Relaxed surfaces of Mg5Si3 (P63/m)

Miller indices refer to the conventional cell with roughly a = 7.1 Å, c = 20.5 Å. A slab's termination, or an adsorbate's site, needn't be the most stable one. Unless it was free, the lattice is the bulk crystal's, which may come from another functional.

A (0001) slab (30 Mg and 18 Si atoms), relaxed in RPBE:
48
Lattice="7.2573 0 0 -3.6287 6.285 0 0 0 33.3307" pbc="T T F"
Si 3.629 2.095 7.212
Mg -0.978 2.422 7.281
Mg 2.02 4.227 7.281
Mg -1.042 5.921 7.281
Si 0 0 7.69
Si 0 4.19 9.248
Mg 4.708 0.537 9.262
Mg 1.74 1.939 9.262
Mg 4.438 3.809 9.262
Si 0 0 10.122
Mg -0.839 2.387 11.405
Mg 1.981 4.365 11.405
Mg -1.142 5.819 11.405
Si 3.629 2.095 11.47
Si 0 0 12.64
Si 0 4.19 13.458
Mg 4.765 0.511 13.57
Mg 1.689 1.903 13.57
Mg 4.432 3.87 13.57
Si 0 0 15.4
Si 3.629 2.095 15.64
Mg -0.834 2.514 15.618
Mg 1.868 4.305 15.618
Mg -1.034 5.75 15.618
Mg 4.663 0.535 17.712
Mg 1.76 1.98 17.712
Mg 4.463 3.771 17.712
Si 0 4.19 17.691
Si 0 0 17.931
Mg -0.804 2.415 19.76
Mg 1.939 4.382 19.76
Mg -1.136 5.774 19.76
Si 3.629 2.095 19.872
Si 0 0 20.69
Mg 4.771 0.466 21.926
Mg 1.647 1.92 21.926
Mg 4.468 3.898 21.926
Si 0 4.19 21.861
Si 0 0 23.208
Si 3.629 2.095 24.083
Mg -0.809 2.476 24.069
Mg 1.889 4.346 24.069
Mg -1.08 5.748 24.069
Si 0 0 25.641
Mg 4.671 0.364 26.05
Mg 1.609 2.058 26.05
Mg 4.606 3.863 26.05
Si 0 4.19 26.119

A (0001) slab with H added as an adsorbate (1 H, 30 Mg and 18 Si atoms), relaxed in RPBE with the first 24 atoms held:
49
Lattice="7.2573 0 0 -3.6287 6.285 0 0 0 33.3307" pbc="T T F"
Si 3.629 2.095 5.962
Mg -0.978 2.422 6.031
Mg 2.02 4.227 6.031
Mg -1.042 5.921 6.031
Si 0 0 6.44
Mg 4.708 0.537 8.012
Mg 1.74 1.939 8.012
Mg 4.438 3.809 8.012
Si 0 4.19 7.998
Si 0 0 8.872
Si 3.629 2.095 10.22
Mg -0.839 2.387 10.155
Mg 1.981 4.365 10.155
Mg -1.142 5.819 10.155
Si 0 0 11.39
Si 0 4.19 12.208
Mg 4.765 0.511 12.32
Mg 1.689 1.903 12.32
Mg 4.432 3.87 12.32
Si 0 0 14.15
Si 3.629 2.095 14.39
Mg -0.834 2.514 14.368
Mg 1.868 4.305 14.368
Mg -1.034 5.75 14.368
Si 0 4.19 16.446
Mg 4.651 0.539 16.475
Mg 1.77 1.988 16.475
Mg 4.465 3.758 16.475
Si 0 0 16.694
Mg -0.792 2.389 18.523
Mg 1.956 4.404 18.523
Mg -1.164 5.777 18.523
Si 3.629 2.095 18.583
Si 0 0 19.601
Si 0 4.19 20.628
Mg 4.714 0.493 20.702
Mg 1.699 1.956 20.702
Mg 4.473 3.836 20.702
Si 0 0 22.032
Si 3.629 2.095 22.77
Mg -0.814 2.504 22.907
Mg 1.867 4.328 22.907
Mg -1.053 5.738 22.907
Si 0 0 24.415
Mg 4.575 0.487 24.988
Mg 1.762 2.079 24.988
Mg 4.548 3.719 24.988
Si 0 4.19 24.99
H 3.629 2.095 26.002

A (0001) slab with H added as an adsorbate (1 H, 30 Mg and 18 Si atoms), relaxed in RPBE with the first 24 atoms held:
49
Lattice="7.2573 0 0 -3.6287 6.285 0 0 0 33.3307" pbc="T T F"
Si 3.629 2.095 5.962
Mg -0.978 2.422 6.031
Mg 2.02 4.227 6.031
Mg -1.042 5.921 6.031
Si 0 0 6.44
Mg 4.708 0.537 8.012
Mg 1.74 1.939 8.012
Mg 4.438 3.809 8.012
Si 0 4.19 7.998
Si 0 0 8.872
Si 3.629 2.095 10.22
Mg -0.839 2.387 10.155
Mg 1.981 4.365 10.155
Mg -1.142 5.819 10.155
Si 0 0 11.39
Si 0 4.19 12.208
Mg 4.765 0.511 12.32
Mg 1.689 1.903 12.32
Mg 4.432 3.87 12.32
Si 0 0 14.15
Si 3.629 2.095 14.39
Mg -0.834 2.514 14.368
Mg 1.868 4.305 14.368
Mg -1.034 5.75 14.368
Mg 4.634 0.538 16.477
Mg 1.759 2.01 16.469
Mg 4.478 3.783 16.45
Si -0.004 4.201 16.452
Si 7.241 0.021 16.697
Mg -0.77 2.32 18.493
Mg 2.029 4.478 18.498
Mg -1.267 5.806 18.523
Si 3.633 2.133 18.568
Si -0.016 0.042 19.906
Mg 4.695 0.539 20.611
Si 0.07 4.183 20.555
Mg 1.765 1.999 20.67
Mg 4.542 3.822 20.722
Si -3.35 6.148 22.28
Mg -0.798 5.649 22.731
Si 3.626 2.07 22.798
Mg -0.825 2.415 22.889
Mg 1.862 4.257 22.885
Si 6.801 0.077 24.516
Mg 4.582 4.092 24.624
Si -0.019 4.123 24.929
Mg 1.599 1.952 25.028
Mg 4.254 0.471 25.178
H 3.033 1.503 26.193

A (0001) slab with H added as an adsorbate (1 H, 30 Mg and 18 Si atoms), relaxed in RPBE with the first 24 atoms held:
49
Lattice="7.2573 0 0 -3.6287 6.285 0 0 0 33.3307" pbc="T T F"
Si 3.629 2.095 5.962
Mg -0.978 2.422 6.031
Mg 2.02 4.227 6.031
Mg -1.042 5.921 6.031
Si 0 0 6.44
Mg 4.708 0.537 8.012
Mg 1.74 1.939 8.012
Mg 4.438 3.809 8.012
Si 0 4.19 7.998
Si 0 0 8.872
Si 3.629 2.095 10.22
Mg -0.839 2.387 10.155
Mg 1.981 4.365 10.155
Mg -1.142 5.819 10.155
Si 0 0 11.39
Si 0 4.19 12.208
Mg 4.765 0.511 12.32
Mg 1.689 1.903 12.32
Mg 4.432 3.87 12.32
Si 0 0 14.15
Si 3.629 2.095 14.39
Mg -0.834 2.514 14.368
Mg 1.868 4.305 14.368
Mg -1.034 5.75 14.368
Mg 4.667 0.536 16.449
Mg 1.759 1.975 16.449
Mg 4.46 3.774 16.449
Si 0 4.19 16.461
Si 0 0 16.702
Mg -0.819 2.411 18.5
Mg 1.95 4.37 18.5
Mg -1.131 5.789 18.5
Si 3.629 2.095 18.595
Si 0 0 19.4
Mg 4.812 0.466 20.633
Mg 1.626 1.885 20.633
Mg 4.448 3.934 20.633
Si 0 4.19 20.63
Si 0 0 22.102
Si 3.629 2.095 22.691
Mg -0.847 2.445 22.711
Mg 1.935 4.328 22.711
Mg -1.087 5.796 22.711
Si 0 0 24.618
Si 0 4.19 24.618
Mg 4.69 0.448 24.656
Mg 1.671 1.999 24.656
Mg 4.524 3.838 24.656
H 0 4.19 26.144
